Relaxed structures: Fm-3m Cu(110) on F-43m ZnTe(110)

3 cells of Cu(110) on 1 of ZnTe(110), with [1-1-2] along [1-10]; the film is strained by −1.6% and −1.6% in the plane and +1.5% along its normal. The learned potential PET-MAD placed the film on the substrate, for up to three pairs of terminations. DFT then relaxed up to 6 Å on each side of the interface, with the rest of the substrate held and the rest of the film rigid, and the same atoms of each slab alone.

The interface (Cu30Te9Zn9), relaxed in r2SCAN+rVV10:
48
Lattice="4.303 0 0 0 6.0853 0 0 0 44.8" pbc="T T F"
Te 2.148 4.4 7.247
Zn 4.298 5.62 7.975
Zn 2.15 3.059 9.508
Te 4.3 1.528 9.612
Te 2.152 4.547 11.716
Zn 0.001 6.075 11.759
Te 0 1.521 13.882
Zn 2.151 3.043 13.882
Zn 0 0 16.034
Te 2.151 4.564 16.034
Te 0 1.521 18.185
Zn 2.151 3.043 18.185
Te 2.16 4.576 20.306
Zn 0.008 6.074 20.326
Zn 2.199 2.983 22.371
Te 0.051 1.493 22.484
Te 2.38 4.444 24.614
Zn 3.909 0.705 24.973
Cu 0.295 4.595 26.213
Cu 1.724 0.56 26.282
Cu 3.11 2.6 26.311
Cu 3.868 0.574 27.51
Cu 0.981 2.574 27.55
Cu 2.434 4.601 27.583
Cu 1.721 0.553 28.823
Cu 0.274 4.613 28.782
Cu 3.144 2.579 28.851
Cu 3.871 0.546 30.085
Cu 0.995 2.585 30.092
Cu 2.428 4.615 30.097
Cu 1.714 0.557 31.357
Cu 3.152 2.58 31.361
Cu 0.279 4.608 31.357
Cu 3.867 0.553 32.633
Cu 0.999 2.581 32.633
Cu 2.433 4.61 32.633
Cu 1.715 0.553 33.889
Cu 3.15 2.581 33.889
Cu 0.281 4.61 33.889
Cu 3.869 0.556 35.145
Cu 1 2.584 35.145
Cu 2.434 4.613 35.145
Cu 1.715 0.554 36.447
Cu 3.15 2.582 36.447
Cu 0.281 4.611 36.447
Cu 3.865 0.553 37.615
Cu 0.997 2.582 37.615
Cu 2.431 4.61 37.615

The strained slab of Fm-3m Cu(110) alone (Cu30), relaxed in r2SCAN+rVV10:
30
Lattice="4.303 0 0 0 6.0853 0 0 0 25.6" pbc="T T F"
Cu 1.725 0.549 7.143
Cu 3.158 2.578 7.143
Cu 0.29 4.606 7.143
Cu 3.876 0.549 8.309
Cu 1.007 2.577 8.309
Cu 2.441 4.606 8.31
Cu 1.725 0.549 9.633
Cu 3.159 2.578 9.633
Cu 0.29 4.606 9.633
Cu 3.876 0.549 10.891
Cu 1.007 2.578 10.891
Cu 2.442 4.606 10.891
Cu 1.725 0.549 12.165
Cu 3.159 2.578 12.165
Cu 0.29 4.606 12.165
Cu 3.877 0.55 13.432
Cu 1.008 2.578 13.432
Cu 2.442 4.606 13.432
Cu 1.725 0.549 14.688
Cu 3.159 2.578 14.688
Cu 0.291 4.606 14.688
Cu 3.878 0.553 15.945
Cu 1.01 2.581 15.945
Cu 2.444 4.609 15.945
Cu 1.725 0.55 17.246
Cu 3.159 2.579 17.246
Cu 0.29 4.607 17.246
Cu 3.875 0.55 18.415
Cu 1.006 2.578 18.415
Cu 2.441 4.606 18.415
